Relaxed structures from a DFT study of randomly placed Ta vacancies in TaC (Fm-3m); 12.0 per 100 lattice sites, or 24% of the Ta sites

They can include metastable forms, forms that only their symmetry keeps from distorting, and reference structures, such as a clean host or a free molecule. Many lattices were held, and may come from another functional. Learned potentials proposed many of the starting structures, and made any amorphous part.

A periodic cell (104 C and 79 Ta atoms), relaxed in PBEsol with the lattice free:
183
Lattice="6.5831 -8.8429 6.6898 -10.9665 -6.6084 0.0263 4.3964 -6.5809 -11.0886" pbc="T T T"
Ta -4.34 -13.17 -8.893
C -2.198 -13.209 -8.851
C -4.4 -10.991 -8.942
C 2.163 -8.787 -8.865
C 4.367 -6.576 -8.886
Ta 2.075 -6.547 -8.932
Ta -0.05 -13.188 -8.795
Ta -2.192 -11.013 -8.813
C -0.001 -10.998 -8.831
Ta 2.107 -10.938 -8.777
C -2.19 -8.775 -8.841
Ta 0.019 -8.795 -8.766
Ta 4.413 -8.775 -8.799
C -4.347 -15.332 -8.704
Ta 6.657 -13.183 -6.771
C 2.2 -6.5 -6.766
C -2.19 -15.365 -6.729
C 4.43 -13.202 -6.723
C -2.197 -10.962 -6.726
Ta 4.378 -10.992 -6.687
Ta 4.29 -6.537 -6.661
Ta 2.116 -4.403 -6.675
C 0.008 -17.606 -6.561
Ta -0.097 -15.455 -6.553
C 2.221 -15.397 -6.577
C -4.358 -13.21 -6.605
C 0.003 -13.233 -6.578
Ta 2.209 -13.2 -6.61
C 2.364 -11.078 -6.612
C -6.632 -11.004 -6.64
C -4.383 -8.848 -6.61
C -0.046 -8.768 -6.57
C 4.488 -8.802 -6.63
Ta -4.269 -15.252 -6.526
Ta -2.156 -13.022 -6.52
Ta -2.257 -8.857 -6.54
Ta -0.017 -6.553 -6.547
C 6.054 -11.408 -5.102
C 7.392 -11.315 -4.752
Ta 2.321 -19.851 -4.475
C -2.315 -17.789 -4.453
C 4.525 -15.219 -4.514
Ta 0.006 -13.174 -4.456
C 2.172 -13.221 -4.476
Ta -6.617 -10.984 -4.453
C -6.58 -8.796 -4.502
Ta 0.065 -8.787 -4.517
Ta 4.355 -8.673 -4.509
C 4.374 -6.573 -4.459
C -0.003 -19.797 -4.398
Ta -0.063 -17.619 -4.392
C 2.215 -17.596 -4.385
Ta 4.521 -17.644 -4.437
C 8.798 -15.499 -4.436
C 0.019 -15.393 -4.368
C -4.43 -15.217 -4.387
C -2.143 -13.064 -4.375
Ta -4.28 -13.049 -4.427
Ta 2.257 -11.093 -4.446
C 4.825 -11.097 -4.443
C 0.179 -11.044 -4.363
C 2.251 -8.928 -4.362
Ta -4.408 -8.802 -4.449
C -2.203 -8.841 -4.417
C 0.049 -6.619 -4.394
Ta 0.01 -4.41 -4.357
C 2.191 -4.324 -4.419
C 6.572 -17.744 -4.307
Ta 2.199 -15.303 -4.325
C -4.46 -10.952 -4.287
C -4.442 -6.58 -4.299
C 4.454 -14.251 -3.655
Ta -4.324 -15.385 -2.334
C 2.307 -11.031 -2.261
Ta -0.051 -10.938 -2.326
Ta -2.172 -8.796 -2.313
Ta 2.212 -8.769 -2.275
C -8.485 -8.746 -2.266
C -6.639 -6.951 -2.287
Ta 0.018 -6.639 -2.273
Ta 0.02 -19.84 -2.23
C -0.021 -17.626 -2.181
C 2.185 -15.492 -2.219
C -2.194 -15.39 -2.152
C -4.39 -13.189 -2.177
Ta -2.19 -13.177 -2.199
C 8.779 -13.196 -2.166
C -6.593 -11.057 -2.246
Ta -4.482 -10.956 -2.217
Ta 4.476 -10.907 -2.232
C 0.005 -8.819 -2.218
C 4.414 -8.829 -2.235
C 2.204 -6.612 -2.155
Ta 4.342 -6.582 -2.233
C -4.338 -4.553 -2.153
Ta -2.123 -4.399 -2.17
C 0.03 -4.441 -2.183
Ta 2.255 -4.316 -2.18
Ta -2.292 -17.707 -2.144
Ta 2.215 -17.644 -2.139
C 6.546 -15.499 -2.068
Ta 0.04 -15.441 -2.114
C -2.2 -10.99 -2.089
C 6.569 -10.959 -2.136
C -4.412 -8.83 -2.129
Ta -4.487 -6.722 -2.146
C -2.169 -6.648 -2.104
Ta 4.39 -15.517 -1.932
C 0.016 -13.179 -1.704
C 0.572 -12.39 -0.7
Ta 2.265 -11.028 -0.141
C 2.127 -4.474 -0.114
Ta -2.28 -2.219 -0.089
Ta 0.054 -17.669 0.013
C -2.211 -17.636 0.034
C -0.074 -15.498 0.017
C 4.468 -15.459 0.029
Ta -4.431 -13.272 0.022
C -0.016 -11.215 -0.045
C 4.379 -11.085 -0.04
Ta 6.516 -11.132 -0.001
C 2.204 -8.882 0.006
C -4.387 -6.66 0.044
C 0.026 -6.651 0.015
C 4.395 -6.67 0.008
C -8.85 -6.545 0.015
Ta -4.477 -4.469 -0.042
C -2.198 -4.416 0.048
Ta 0.087 -4.273 0.046
Ta -0.015 -0.041 -0.024
C -4.403 -15.439 0.058
Ta -2.203 -15.387 0.052
C -2.239 -13.203 0.065
Ta -2.249 -11.069 0.099
C -4.535 -11.028 0.087
Ta 0.017 -8.883 0.053
Ta -4.296 -8.772 0.053
C -2.198 -8.828 0.054
Ta 4.417 -8.837 0.056
Ta -2.139 -6.584 0.06
Ta 2.222 -6.509 0.064
C -6.557 -4.302 0.059
C -0.064 -2.204 0.133
C 6.582 -13.246 0.191
C -5.722 -10.431 0.688
C -6.462 -10.971 1.721
Ta 0.038 -15.399 2.141
C 2.207 -11.116 2.12
C 6.583 -11.029 2.234
Ta 2.217 -8.952 2.24
C 0.035 -8.853 2.212
C 4.391 -8.857 2.237
C 2.225 -6.602 2.241
Ta 0.057 -6.515 2.214
Ta 4.379 -6.542 2.212
C 0 -4.383 2.249
Ta -2.199 -17.611 2.254
C -2.193 -15.425 2.282
Ta -2.136 -13.25 2.337
C 0.046 -13.264 2.302
C -4.39 -13.232 2.292
Ta 4.369 -11.126 2.303
C -2.159 -11.044 2.306
Ta -6.667 -8.787 2.335
C -4.361 -8.808 2.32
Ta -2.158 -8.822 2.3
C -2.182 -6.612 2.253
Ta -4.404 -15.466 2.391
C 4.366 -13.215 2.408
Ta 0.078 -11.157 2.378
Ta -4.311 -11.028 2.419
Ta 2.212 -13.337 2.538
C 4.34 -6.644 4.346
Ta 0.101 -8.769 4.382
C 2.203 -8.626 4.371
Ta -2.098 -15.549 4.545
C -4.409 -15.398 4.51
Ta -4.53 -13.186 4.545
C -2.227 -13.241 4.499
C 4.337 -11.047 4.486
C 0.005 -10.924 4.479
Ta 4.334 -8.922 4.533
Ta -2.104 -11.037 4.552

A periodic cell (104 C and 79 Ta atoms), relaxed in PBEsol with the lattice free:
183
Lattice="-11.0388 -0.0089 -6.5903 -4.4219 8.7987 8.8098 4.4701 8.8789 -8.8661" pbc="T T T"
C -6.577 8.989 -13.085
Ta -4.316 6.638 -11.17
Ta -8.658 6.715 -11.099
C -8.783 4.527 -11.005
C 0.122 8.829 -11.046
C -8.776 8.888 -11.025
Ta -6.393 8.857 -11.026
C -6.656 11.094 -11.031
C -8.807 13.274 -10.973
C -6.502 6.679 -10.905
C -4.31 8.773 -10.884
Ta -2.255 8.878 -10.942
Ta -8.838 4.383 -8.882
C -6.648 13.311 -8.917
C -6.606 4.459 -8.8
C -8.746 6.673 -8.816
C 2.298 8.824 -8.836
Ta -8.786 8.866 -8.847
C -6.531 8.912 -8.788
C -2.143 8.927 -8.828
Ta -0.002 8.925 -8.816
C -8.877 11.081 -8.814
Ta -6.665 11.159 -8.829
Ta -6.651 6.612 -8.685
C -4.622 11.141 -8.7
Ta -8.827 13.442 -8.728
C -5.273 8.369 -8.294
C -4.306 8.905 -7.515
Ta -2.001 13.103 -6.775
Ta -6.528 4.442 -6.654
C -4.419 4.374 -6.709
Ta -2.316 4.507 -6.662
C -2.183 6.683 -6.706
Ta -2.201 8.802 -6.709
C 0.03 8.831 -6.671
Ta 2.317 8.829 -6.691
C 2.395 11.034 -6.658
C -6.47 15.558 -6.655
C -6.612 2.234 -6.59
Ta -8.862 2.258 -6.556
C -8.843 4.474 -6.644
Ta -0.068 6.609 -6.626
C 2.268 6.679 -6.648
C -8.819 8.843 -6.606
C -6.633 10.971 -6.602
C -2.293 11.037 -6.601
Ta -8.803 11.096 -6.613
Ta -4.417 11.127 -6.641
C -8.947 13.214 -6.612
C -4.314 13.256 -6.649
C -10.999 2.336 -6.54
Ta -8.911 6.563 -6.531
C -6.638 6.616 -6.533
Ta -6.703 8.77 -6.511
Ta 2.172 11.097 -4.564
Ta 0.061 13.261 -4.588
Ta -6.605 15.426 -4.565
Ta 0.005 4.448 -4.458
C -6.067 4.503 -4.473
C 0.126 6.666 -4.484
C -11.035 8.919 -4.498
C -2.106 8.915 -4.482
Ta -0.001 8.88 -4.549
Ta -6.563 11.069 -4.474
Ta -2.21 11.051 -4.457
Ta -8.78 13.292 -4.502
C -2.149 13.277 -4.528
Ta -6.526 2.1 -4.373
C -4.403 2.104 -4.419
C -8.813 2.726 -4.396
C -2.13 4.361 -4.448
C -8.723 6.686 -4.379
Ta -6.721 6.689 -4.381
C -6.589 8.812 -4.407
C -8.805 11.055 -4.384
C -4.408 11.096 -4.427
C 0.02 11.089 -4.396
C -10.991 13.251 -4.417
C -6.572 13.254 -4.425
Ta -4.399 13.29 -4.414
C -4.33 15.447 -4.425
Ta -11.01 2.052 -4.341
Ta -8.963 8.864 -4.339
Ta -11.076 11.028 -4.264
C -8.653 15.382 -4.312
C -5.054 4.693 -3.645
C -8.949 3.52 -3.367
C -4.409 4.464 -2.483
C -6.502 2.216 -2.295
C -8.873 4.325 -2.263
Ta -2.195 4.511 -2.253
C -2.21 6.652 -2.34
Ta -0.044 6.704 -2.348
Ta -2.219 8.758 -2.323
C 0.022 8.885 -2.264
C -2.172 2.191 -2.208
Ta 0.035 2.215 -2.23
C 0.014 4.467 -2.248
C -11.016 6.475 -2.168
C -6.607 6.593 -2.203
Ta -8.965 6.669 -2.237
C -8.783 8.827 -2.199
C -4.38 8.819 -2.221
Ta -6.521 8.864 -2.197
C -2.198 11.043 -2.245
C -10.943 11.14 -2.189
C -6.598 11.053 -2.213
Ta -4.38 11.066 -2.241
Ta -0.059 11.065 -2.231
Ta -10.935 13.312 -2.167
C -8.782 13.279 -2.201
C -4.421 13.264 -2.226
C -0.077 13.439 -2.208
Ta -4.464 15.421 -2.195
C -1.891 15.38 -2.21
C -6.566 15.475 -2.212
Ta -4.369 2.146 -2.121
Ta -11.166 4.382 -2.137
Ta -8.777 11.047 -2.139
Ta -6.645 13.236 -2.051
Ta -6.724 4.298 -2.023
Ta -4.323 6.672 -2.018
C -0.958 14.439 -1.846
C -2.093 4.38 -0.18
Ta -0.07 4.558 -0.173
C -4.276 2.082 -0.094
C -4.459 6.7 -0.059
C 0.046 6.663 -0.131
Ta -11.079 11.012 -0.098
Ta -2.188 11.12 -0.073
C -6.733 4.408 -0.045
C -13.221 6.634 0.001
Ta -11.069 6.646 0.047
C -8.855 6.598 -0.017
Ta -6.622 6.569 -0.016
Ta -13.256 8.795 0.002
C -11.049 8.816 0.021
Ta -8.845 8.836 -0.037
C -6.62 8.785 -0.015
Ta -0.044 8.794 -0.03
Ta -4.355 8.933 0.025
C -2.197 8.893 -0.029
C -8.915 10.962 -0.004
C -13.251 11.063 -0.002
C -4.371 11.057 -0.02
C -0.009 11.099 -0.017
Ta -4.401 13.237 -0.008
Ta -0.02 13.206 0.049
C -6.561 13.312 0.017
C -4.222 15.437 -0.047
Ta -2.176 15.432 0.016
Ta -2.179 2.288 0.079
Ta -8.929 4.299 0.087
C -2.227 13.236 0.076
Ta -4.268 6.478 2.054
Ta -6.589 8.859 2.128
C -13.194 8.982 2.091
Ta -8.82 11.017 2.107
C -4.442 4.421 2.239
Ta -8.834 6.529 2.182
C -6.584 6.577 2.156
Ta -11.17 8.83 2.246
C -8.794 8.793 2.196
C -4.391 8.829 2.174
Ta -2.155 8.809 2.212
C -6.629 11.026 2.206
Ta -4.4 11.074 2.229
C -2.186 11.057 2.19
C -4.409 13.249 2.184
C -2.227 6.712 2.267
Ta -2.117 13.256 2.256
Ta -6.516 6.524 4.309
C -4.408 6.588 4.305
Ta -2.187 6.611 4.321
Ta -8.77 8.719 4.445
C -2.267 8.736 4.377
C -10.99 8.818 4.424
C -6.59 8.774 4.402
Ta -4.373 8.816 4.378
C -4.436 11.036 4.383
Ta -6.692 11.07 4.416
C -4.4 8.888 6.547
Ta -6.441 8.776 6.693

A periodic cell (104 C and 79 Ta atoms), relaxed in PBEsol with the lattice free:
183
Lattice="-0.0093 -8.8725 8.7994 -4.3955 8.8488 8.7804 -13.2211 -2.2285 -2.1963" pbc="T T T"
C -8.888 -2.064 -0.127
Ta -13.201 -4.419 -0.012
C -13.212 -2.244 0.008
Ta -10.907 -2.219 -0.031
C -2.19 -0.055 0.033
C -11.014 -0.03 0.009
Ta -4.434 -0.027 -0.023
Ta -6.742 -4.348 2.075
C -8.757 -0.049 2.075
Ta -6.673 0.01 2.149
C -13.209 -4.446 2.206
Ta -10.872 -4.422 2.206
Ta -13.205 -2.223 2.236
C -11.003 -2.231 2.204
Ta -4.486 -2.242 2.184
C -2.205 -2.239 2.201
C -4.396 -0.076 2.196
C -13.201 -0.045 2.203
Ta -10.863 -0.037 2.236
Ta -2.287 0.016 2.219
Ta -13.292 2.121 2.189
C -10.974 2.121 2.19
C -2.178 2.126 2.203
C -8.808 -4.407 2.291
C -6.595 -2.215 2.27
C -11.027 -0.026 4.348
C -6.555 0.017 4.335
Ta -10.976 -6.675 4.447
C -13.178 -6.646 4.399
C -8.784 -6.629 4.437
C -11 -4.441 4.421
C -6.601 -4.401 4.363
C -2.176 -4.443 4.413
C -13.193 -2.224 4.439
Ta -10.907 -2.19 4.417
C -4.414 -2.212 4.409
Ta -2.235 -2.243 4.394
C -15.337 -0.014 4.421
C -2.192 -0.031 4.429
Ta -6.603 2.137 4.373
Ta -15.385 2.198 4.422
C -13.176 2.18 4.368
C -2.195 4.337 4.406
C -6.588 4.415 4.395
Ta -4.353 4.373 4.415
Ta -13.142 -8.859 4.515
Ta -6.572 -6.552 4.515
Ta -13.228 -4.49 4.491
Ta -8.75 -4.444 4.456
Ta -4.426 -4.439 4.518
C -8.794 -2.265 4.52
Ta -6.668 -2.148 4.483
Ta -13.153 0.006 4.533
Ta -4.443 0.03 4.495
Ta -10.933 2.101 4.469
C -4.417 2.177 4.471
Ta -2.283 2.156 4.456
C -8.808 2.284 4.499
C -4.282 -4.309 6.545
C -13.149 4.51 6.466
C -13.305 -8.982 6.608
C -8.73 -8.855 6.554
C -6.631 -6.681 6.603
C -10.922 -6.597 6.583
Ta -8.763 -6.64 6.622
C -2.109 -6.57 6.61
C -13.185 -4.379 6.616
C -8.87 -4.43 6.642
C -11.05 -2.276 6.555
C -6.636 -2.194 6.642
C -2.158 -2.22 6.605
C -15.434 -2.121 6.579
C -13.23 -0.116 6.636
C -4.293 -0.074 6.628
Ta -8.795 2.038 6.604
C -15.407 2.213 6.592
C -6.685 2.231 6.605
C -10.948 2.285 6.582
Ta -6.542 4.341 6.574
Ta -15.233 4.378 6.613
C -8.787 4.429 6.588
Ta -11.053 4.522 6.554
C -4.363 4.475 6.597
C -15.383 6.561 6.552
C -10.992 6.644 6.604
Ta -8.838 6.637 6.593
C -6.542 6.579 6.585
Ta -11.04 -4.429 6.673
Ta -2.235 -4.394 6.739
Ta -13.209 -2.233 6.679
Ta -8.825 -2.172 6.657
Ta -4.459 -2.226 6.705
Ta -15.432 0.014 6.669
Ta -2.193 -0.032 6.675
C -8.882 -0.066 6.773
C -4.412 -6.751 8.646
C -13.15 2.048 8.617
Ta -13.168 -8.918 8.719
Ta -8.783 -8.87 8.746
Ta -10.997 -6.786 8.699
Ta -2.289 -6.752 8.728
Ta -11.075 2.232 8.679
Ta -8.81 4.423 8.738
Ta -6.539 6.679 8.701
C -6.589 -8.811 8.79
C -13.232 -6.762 8.779
C -8.809 -6.654 8.756
Ta -6.527 -6.534 8.777
Ta -13.284 -4.626 8.784
C -2.414 -4.61 8.829
C -11.031 -4.538 8.829
Ta -8.828 -4.394 8.842
C -13.673 -2.34 8.848
C -8.747 -2.249 8.8
Ta -6.585 -2.243 8.838
C -4.455 -2.129 8.807
Ta -13.103 -0.022 8.819
C -15.336 0.141 8.799
Ta -4.331 0.058 8.827
Ta -6.527 2.113 8.753
C -8.796 2.186 8.804
C -4.38 2.215 8.817
Ta -15.219 2.255 8.78
C -10.941 4.344 8.754
C -15.406 4.427 8.791
C -6.565 4.397 8.776
Ta -4.376 4.363 8.793
C -8.713 6.595 8.794
C -4.343 6.623 8.782
C -6.667 -4.431 8.875
Ta -8.881 -0.109 8.896
C -10.998 0.006 8.925
C -6.592 -0.013 8.853
C -14.501 -2.279 9.878
C -2.167 -2.466 10.767
C -13.084 -4.595 10.936
Ta -2.29 -4.583 10.928
C -15.336 -2.178 10.903
Ta -4.255 -2.223 10.947
Ta -15.358 0.074 10.86
C -6.617 -6.655 10.986
Ta -10.946 -4.722 10.966
C -8.83 -4.386 10.997
Ta -6.558 -4.437 11.017
C -6.535 -2.231 11.012
C -4.444 -0.095 11.015
C -13.152 -0.015 10.98
Ta -6.626 -0.043 11.003
C -15.397 2.225 10.97
C -10.991 2.247 10.994
C -6.65 2.184 10.994
Ta -8.798 2.261 10.972
Ta -6.545 4.343 10.964
C -8.8 4.416 10.975
C -4.39 4.475 10.978
C -4.412 -4.405 11.069
C -8.827 0.031 11.055
Ta -11.027 0.218 11.058
C -11.002 -4.504 13.138
Ta -13.173 -4.421 13.071
Ta -8.838 -4.414 13.127
C -13.241 -2.223 13.146
C -15.374 -0.012 13.145
Ta -13.18 -0.038 13.127
Ta -4.389 0.005 13.116
Ta -4.388 4.382 13.132
C -15.377 -4.441 13.197
Ta -15.325 -2.23 13.175
Ta -6.611 -2.211 13.197
C -4.375 -2.205 13.177
C -10.978 0.042 13.183
C -6.562 -0.007 13.203
C -8.781 2.23 13.203
C -4.372 2.215 13.205
C -8.708 -2.208 13.256
Ta -8.789 -0.025 13.252
Ta -6.564 2.184 13.3
Ta -17.56 -2.253 15.346
Ta -4.337 -2.157 15.315
Ta -13.152 -2.173 15.378
C -8.842 -0.116 15.404
Ta -10.955 -0.043 15.368
C -4.299 -0.001 15.366
